Relaxed structures from a DFT study of the reaction N-WCl4* + NH3 → N-WCl3(NH2)* + HCl (co-reactant's ligand exchange; following N-H* + WCl5 → N-WCl4* + HCl; the grafted W is bonded to one N of the surface; one surface proton has also moved) on β-Si3N4(0001) with 6.0 NH2 and 6.0 NH per nm²

They can include metastable forms and reference structures, such as a clean host or a free molecule. Learned potentials proposed many of the starting structures, and made any amorphous part.

A slab (Cl3H46N70Si45W, net moment 1 μB), relaxed in r2SCAN+rVV10 with the first 60 atoms held:
165
Lattice="13.1581 0 0 -6.5791 11.3953 0 0 0 25" pbc="T T F"
H 10.907 0.976 6
H 6.859 1.361 6
H 1.971 1.461 6
H 4.328 4.775 6
H 0.28 5.159 6
H 8.55 5.26 6
H -2.251 8.573 6
H 6.859 8.958 6
H 1.971 9.058 6
H 4.546 1.866 6.36
H -0.657 2.727 6.36
H 9.269 3.005 6.359
H -2.033 5.664 6.36
H 5.922 6.525 6.36
H 2.689 6.803 6.359
H 4.546 9.463 6.36
H -0.657 10.323 6.36
H -3.89 10.602 6.359
N 8.772 0 7.197
Si 10.487 0.212 7.197
Si 7.731 1.379 7.197
Si 1.52 2.207 7.197
N -0.203 2.392 7.197
N 4.609 2.426 7.197
N 8.752 2.779 7.197
N 2.193 3.798 7.197
Si 3.908 4.011 7.197
Si 1.152 5.177 7.197
Si 8.099 6.006 7.197
N -1.97 6.225 7.197
N 6.376 6.191 7.197
N 2.173 6.577 7.197
N -4.386 7.597 7.197
Si -2.672 7.809 7.197
Si 7.731 8.975 7.197
Si 1.52 9.804 7.197
N -0.203 9.989 7.197
N 4.609 10.023 7.197
N -4.406 10.375 7.197
N 4.386 0 8.649
N 10.985 1.02 8.649
N 1.97 1.372 8.649
N 6.783 1.406 8.649
Si 5.059 1.591 8.649
Si -1.152 2.42 8.649
Si 9.251 3.586 8.649
N -2.193 3.799 8.649
N 4.406 4.818 8.649
N 0.203 5.205 8.649
N 8.549 5.171 8.649
Si -1.52 5.389 8.649
Si 5.427 6.218 8.649
Si 2.672 7.384 8.649
N 4.386 7.597 8.649
N -2.173 8.617 8.649
N 1.97 8.969 8.649
N 6.782 9.003 8.649
Si 5.059 9.188 8.649
Si -1.152 10.017 8.649
Si -3.908 11.183 8.649
Si 10.492 0.202 10.106
Si 7.739 1.391 10.105
Si 1.504 2.205 10.102
N -0.219 2.397 10.096
N 4.618 2.418 10.096
N 8.763 2.79 10.093
N 2.189 3.798 10.127
Si 3.911 3.998 10.098
Si 1.155 5.18 10.099
Si 8.091 6.007 10.102
N -1.96 6.215 10.093
N 6.363 6.185 10.091
N 2.191 6.581 10.102
N -4.386 7.598 10.121
Si -2.667 7.801 10.103
Si 7.74 8.989 10.103
Si 1.5 9.809 10.099
N -0.22 9.988 10.095
N 4.614 10.007 10.099
N -4.4 10.393 10.095
N 2.193 11.391 10.124
Si 2.705 7.432 11.509
N 4.384 0.006 11.645
N 10.989 1.002 11.558
N 1.956 1.384 11.556
N 6.797 1.422 11.553
Si 5.084 1.587 11.558
Si -1.168 2.407 11.558
Si 9.244 3.599 11.56
N -2.193 3.801 11.647
N 4.383 4.822 11.552
N 0.214 5.238 11.559
N 8.538 5.175 11.551
Si -1.521 5.392 11.559
Si 5.433 6.201 11.554
N 4.402 7.598 11.648
N -2.173 8.604 11.551
N 1.94 8.96 11.56
N 6.801 9.017 11.556
Si 5.09 9.198 11.565
Si -1.17 10.008 11.557
Si -3.913 11.202 11.56
N -0.149 2.432 12.929
N 4.581 2.463 12.938
N 8.743 2.73 12.938
N 6.431 6.21 12.935
N -2.006 6.266 12.939
N -0.164 10.014 12.932
N 4.56 10.055 12.938
N -4.413 10.336 12.942
Si 10.474 0.235 13.035
Si 7.714 1.367 13.035
Si 1.541 2.207 13.023
Si 3.912 4.018 13.014
Si 1.093 5.103 13.028
Si 8.131 6.007 13.021
N 2.2 6.553 13.006
Si -2.679 7.839 13.027
Si 7.729 8.964 13.028
Si 1.523 9.829 13.02
N 8.77 0.003 13.143
N 2.2 3.813 13.157
N -4.383 7.599 13.158
H 3.059 6.28 13.536
H 9.479 2.704 13.643
H -2.403 5.638 13.638
H 6.105 6.91 13.603
H 1.821 7.302 13.635
H -3.659 10.294 13.63
H 4.219 1.834 13.653
H -0.546 2.994 13.677
H 4.337 9.455 13.726
H -0.528 10.639 13.65
N 10.894 1.131 14.441
N 6.734 1.274 14.434
N 2.108 1.409 14.434
N 4.287 5.001 14.372
N 0.156 5.152 14.448
N 8.696 5.19 14.425
N -2.271 8.752 14.424
N 1.929 8.896 14.405
N 6.744 8.853 14.428
H 5.243 5.268 14.548
H 1.812 0.457 14.597
H 11.878 1.246 14.634
H 8.383 4.249 14.612
H -0.498 5.911 14.576
H 6.114 2.03 14.673
H -1.298 8.875 14.665
H 6.096 9.578 14.695
H 3.758 4.876 15.222
H 10.428 0.782 15.273
H 7.152 0.85 15.255
H 2.09 1.951 15.286
H 0.674 5.002 15.304
H 8.741 5.741 15.27
H -2.776 8.478 15.257
H 7.191 8.473 15.25
W 2.057 8.81 16.167
Cl 4.262 9.601 16.539
N 2.793 7.06 16.687
Cl -0.006 7.842 16.801
H 3.769 6.96 16.931
H 2.214 6.364 17.136
Cl 1.32 10.823 17.141

A slab (Cl3H46N70Si45W, net moment 1 μB), relaxed in r2SCAN+rVV10 with the first 60 atoms held:
165
Lattice="13.1581 0 0 -6.5791 11.3953 0 0 0 25" pbc="T T F"
H 10.907 0.976 6
H 6.859 1.361 6
H 1.971 1.461 6
H 4.328 4.775 6
H 0.28 5.159 6
H 8.55 5.26 6
H -2.251 8.573 6
H 6.859 8.958 6
H 1.971 9.058 6
H 4.546 1.866 6.36
H -0.657 2.727 6.36
H 9.268 3.005 6.359
H -2.033 5.664 6.36
H 5.922 6.525 6.36
H 2.69 6.803 6.359
H 4.546 9.463 6.36
H -0.657 10.323 6.36
H -3.89 10.602 6.359
N 8.772 0 7.197
Si 10.487 0.212 7.197
Si 7.731 1.378 7.197
Si 1.52 2.207 7.197
N -0.203 2.392 7.197
N 4.609 2.426 7.197
N 8.752 2.779 7.197
N 2.193 3.798 7.197
Si 3.908 4.011 7.197
Si 1.152 5.177 7.197
Si 8.099 6.006 7.197
N -1.97 6.225 7.197
N 6.376 6.19 7.197
N 2.173 6.577 7.197
N -4.386 7.597 7.197
Si -2.672 7.809 7.197
Si 7.731 8.975 7.197
Si 1.52 9.804 7.197
N -0.203 9.989 7.197
N 4.609 10.023 7.197
N -4.406 10.375 7.197
N 4.386 0 8.649
N 10.985 1.02 8.649
N 1.97 1.372 8.649
N 6.782 1.406 8.649
Si 5.059 1.591 8.649
Si -1.152 2.42 8.649
Si 9.251 3.586 8.649
N -2.193 3.798 8.649
N 4.406 4.818 8.649
N 0.203 5.205 8.649
N 8.549 5.171 8.649
Si -1.52 5.39 8.649
Si 5.427 6.218 8.649
Si 2.672 7.384 8.649
N 4.386 7.597 8.649
N -2.173 8.617 8.649
N 1.97 8.969 8.649
N 6.782 9.003 8.649
Si 5.059 9.188 8.649
Si -1.152 10.017 8.649
Si -3.908 11.183 8.649
Si 10.493 0.202 10.105
Si 7.738 1.391 10.105
Si 1.504 2.206 10.102
N -0.219 2.399 10.096
N 4.618 2.416 10.097
N 8.763 2.791 10.095
N 2.189 3.799 10.126
Si 3.911 3.997 10.098
Si 1.153 5.18 10.101
Si 8.09 6.007 10.102
N -1.96 6.215 10.093
N 6.363 6.185 10.091
N 2.19 6.581 10.102
N -4.387 7.598 10.121
Si -2.668 7.801 10.102
Si 7.74 8.989 10.104
Si 1.5 9.809 10.099
N -0.22 9.988 10.096
N 4.613 10.007 10.099
N -4.401 10.394 10.096
N 2.193 11.391 10.126
Si 2.707 7.432 11.507
N -2.175 8.605 11.549
N 4.383 0.005 11.647
N 10.991 1.005 11.555
N 1.956 1.385 11.556
N 6.798 1.419 11.555
Si 5.083 1.585 11.559
Si -1.167 2.411 11.558
Si 9.242 3.601 11.562
N 4.386 4.819 11.551
N 0.214 5.241 11.563
N 8.536 5.177 11.552
Si -1.521 5.395 11.561
Si 5.432 6.2 11.553
N 4.403 7.598 11.644
N 1.941 8.96 11.56
N 6.8 9.019 11.556
Si 5.089 9.196 11.563
Si -1.171 10.007 11.557
Si -3.916 11.202 11.562
N -2.194 3.803 11.651
N -0.146 2.442 12.928
N 4.59 2.461 12.942
N 8.738 2.733 12.941
N 6.429 6.212 12.933
N -2.012 6.269 12.941
N -0.163 10.012 12.931
N 4.557 10.054 12.935
N -4.42 10.339 12.944
Si 10.477 0.236 13.029
Si 7.715 1.366 13.036
Si 1.544 2.211 13.024
Si 3.918 4.016 13.018
Si 1.098 5.105 13.032
Si 8.127 6.01 13.021
N 2.21 6.551 13.004
Si -2.687 7.842 13.024
Si 7.722 8.967 13.032
Si 1.525 9.833 13.015
N 8.774 0.005 13.142
N 2.205 3.814 13.153
N -4.389 7.602 13.158
H 3.074 6.271 13.524
H 9.475 2.707 13.646
H -2.417 5.641 13.636
H 6.096 6.904 13.606
H 1.834 7.291 13.64
H -3.668 10.299 13.633
H 4.228 1.834 13.659
H -0.536 3.015 13.673
H 4.336 9.453 13.723
H -0.531 10.632 13.651
N 10.908 1.135 14.432
N 2.107 1.415 14.438
N 4.294 4.995 14.37
N 8.694 5.193 14.426
N -2.284 8.764 14.417
N 1.938 8.901 14.405
N 6.734 8.861 14.432
N 6.755 1.253 14.45
N 0.172 5.172 14.458
H 1.801 0.468 14.608
H 11.897 1.274 14.588
H 8.374 4.254 14.609
H 5.243 5.279 14.552
H -0.511 5.911 14.552
H 6.143 2.003 14.729
H -1.311 8.872 14.665
H 6.094 9.591 14.704
H 7.181 0.779 15.239
H 3.756 4.907 15.221
H -2.793 8.487 15.246
H 10.496 0.736 15.269
H 2.088 1.967 15.284
H 0.704 5.089 15.317
H 8.722 5.745 15.271
H 7.164 8.456 15.251
W 2.016 8.853 16.172
Cl 4.171 9.753 16.59
Cl 2.86 6.736 16.822
Cl -0.11 8.034 16.795
N 1.385 10.54 16.942
H 0.456 10.638 17.331
H 2.019 11.25 17.286

A slab (Cl3H46N70Si45W, net moment 1 μB), relaxed in r2SCAN+rVV10 with the first 60 atoms held:
165
Lattice="13.1581 0 0 -6.5791 11.3953 0 0 0 25" pbc="T T F"
H 10.907 0.976 6
H 6.859 1.361 6
H 1.971 1.461 6
H 4.328 4.775 6
H 0.28 5.159 6
H 8.55 5.26 6
H -2.251 8.573 6
H 6.859 8.958 6
H 1.971 9.058 6
H 4.546 1.866 6.36
H -0.657 2.727 6.36
H 9.268 3.005 6.359
H -2.033 5.664 6.36
H 5.922 6.525 6.36
H 2.69 6.803 6.359
H 4.546 9.463 6.36
H -0.657 10.323 6.36
H -3.89 10.602 6.359
N 8.772 0 7.197
Si 10.487 0.212 7.197
Si 7.731 1.378 7.197
Si 1.52 2.207 7.197
N -0.203 2.392 7.197
N 4.609 2.426 7.197
N 8.752 2.779 7.197
N 2.193 3.798 7.197
Si 3.908 4.011 7.197
Si 1.152 5.177 7.197
Si 8.099 6.006 7.197
N -1.97 6.225 7.197
N 6.376 6.19 7.197
N 2.173 6.577 7.197
N -4.386 7.597 7.197
Si -2.672 7.809 7.197
Si 7.731 8.975 7.197
Si 1.52 9.804 7.197
N -0.203 9.989 7.197
N 4.609 10.023 7.197
N -4.406 10.375 7.197
N 4.386 0 8.649
N 10.985 1.02 8.649
N 1.97 1.372 8.649
N 6.782 1.406 8.649
Si 5.059 1.591 8.649
Si -1.152 2.42 8.649
Si 9.251 3.586 8.649
N -2.193 3.798 8.649
N 4.406 4.818 8.649
N 0.203 5.205 8.649
N 8.549 5.171 8.649
Si -1.52 5.39 8.649
Si 5.427 6.218 8.649
Si 2.672 7.384 8.649
N 4.386 7.597 8.649
N -2.173 8.617 8.649
N 1.97 8.969 8.649
N 6.782 9.003 8.649
Si 5.059 9.188 8.649
Si -1.152 10.017 8.649
Si -3.908 11.183 8.649
Si 10.493 0.201 10.107
Si 7.738 1.39 10.106
Si 1.503 2.206 10.102
N -0.22 2.397 10.098
N 4.62 2.419 10.098
N 8.763 2.789 10.094
N 2.189 3.799 10.127
Si 3.911 3.998 10.098
Si 1.153 5.181 10.1
Si 8.091 6.007 10.102
N -1.962 6.213 10.092
N 6.363 6.185 10.092
N 2.19 6.58 10.103
N -4.386 7.598 10.121
Si -2.667 7.801 10.102
Si 7.741 8.989 10.102
Si 1.5 9.809 10.1
N -0.22 9.988 10.095
N 4.614 10.006 10.1
N -4.4 10.394 10.095
N 2.193 11.391 10.125
Si 2.706 7.432 11.509
N 4.385 0.009 11.642
N 10.992 0.997 11.561
N 1.956 1.387 11.556
N 6.799 1.423 11.557
Si 5.086 1.589 11.559
Si -1.169 2.405 11.561
Si 9.241 3.597 11.561
N 10.963 3.798 11.647
N 4.384 4.823 11.553
N 0.211 5.239 11.559
N 8.531 5.173 11.553
Si -1.524 5.389 11.556
Si 5.432 6.202 11.554
N 4.403 7.598 11.644
N -2.17 8.602 11.55
N 1.938 8.959 11.562
N 6.803 9.019 11.556
Si 5.092 9.196 11.564
Si -1.171 10.009 11.557
Si -3.911 11.206 11.557
N -0.148 2.439 12.93
N 4.587 2.465 12.944
N 8.745 2.727 12.941
N 6.423 6.212 12.94
N -2.021 6.256 12.936
N -0.167 10.022 12.931
N 4.559 10.046 12.94
N -4.405 10.338 12.936
Si 10.477 0.227 13.039
Si 7.717 1.363 13.037
Si 1.542 2.211 13.024
Si 3.913 4.019 13.015
Si 1.094 5.107 13.027
Si 8.123 6.008 13.021
N 2.203 6.555 13.005
Si -2.683 7.836 13.024
Si 7.736 8.969 13.025
Si 1.518 9.827 13.02
N 8.773 -0.001 13.141
N 2.202 3.816 13.154
N -4.386 7.598 13.154
H 3.059 6.282 13.539
H 9.485 2.7 13.643
H -2.454 5.629 13.617
H 6.094 6.91 13.608
H 1.812 7.301 13.632
H -3.654 10.296 13.625
H -0.525 10.652 13.648
H 4.216 1.835 13.655
H -0.545 2.993 13.685
H 4.356 9.439 13.729
N 10.904 1.109 14.448
N 6.747 1.259 14.446
N 2.108 1.412 14.435
N 4.273 5.004 14.383
N 8.694 5.189 14.424
N -2.276 8.744 14.418
N 1.89 8.885 14.41
N 6.765 8.883 14.428
N 0.161 5.186 14.45
H -0.565 5.892 14.468
H 1.815 0.459 14.595
H 11.885 1.24 14.644
H 8.38 4.247 14.603
H 5.228 5.272 14.568
H 6.124 2.013 14.689
H -1.31 8.91 14.66
H 6.121 9.609 14.695
H 3.764 4.805 15.232
H 7.172 8.456 15.247
H 10.414 0.795 15.281
H 7.205 0.871 15.264
H 2.073 1.955 15.286
H 0.724 5.256 15.292
H 8.717 5.738 15.272
H -2.787 8.494 15.254
W 2.047 8.842 16.171
Cl 4.37 8.639 16.509
N 2.007 6.95 16.754
Cl 2.244 11.075 16.933
Cl -0.166 8.897 16.963
H 2.861 6.506 17.068
H 1.203 6.598 17.258
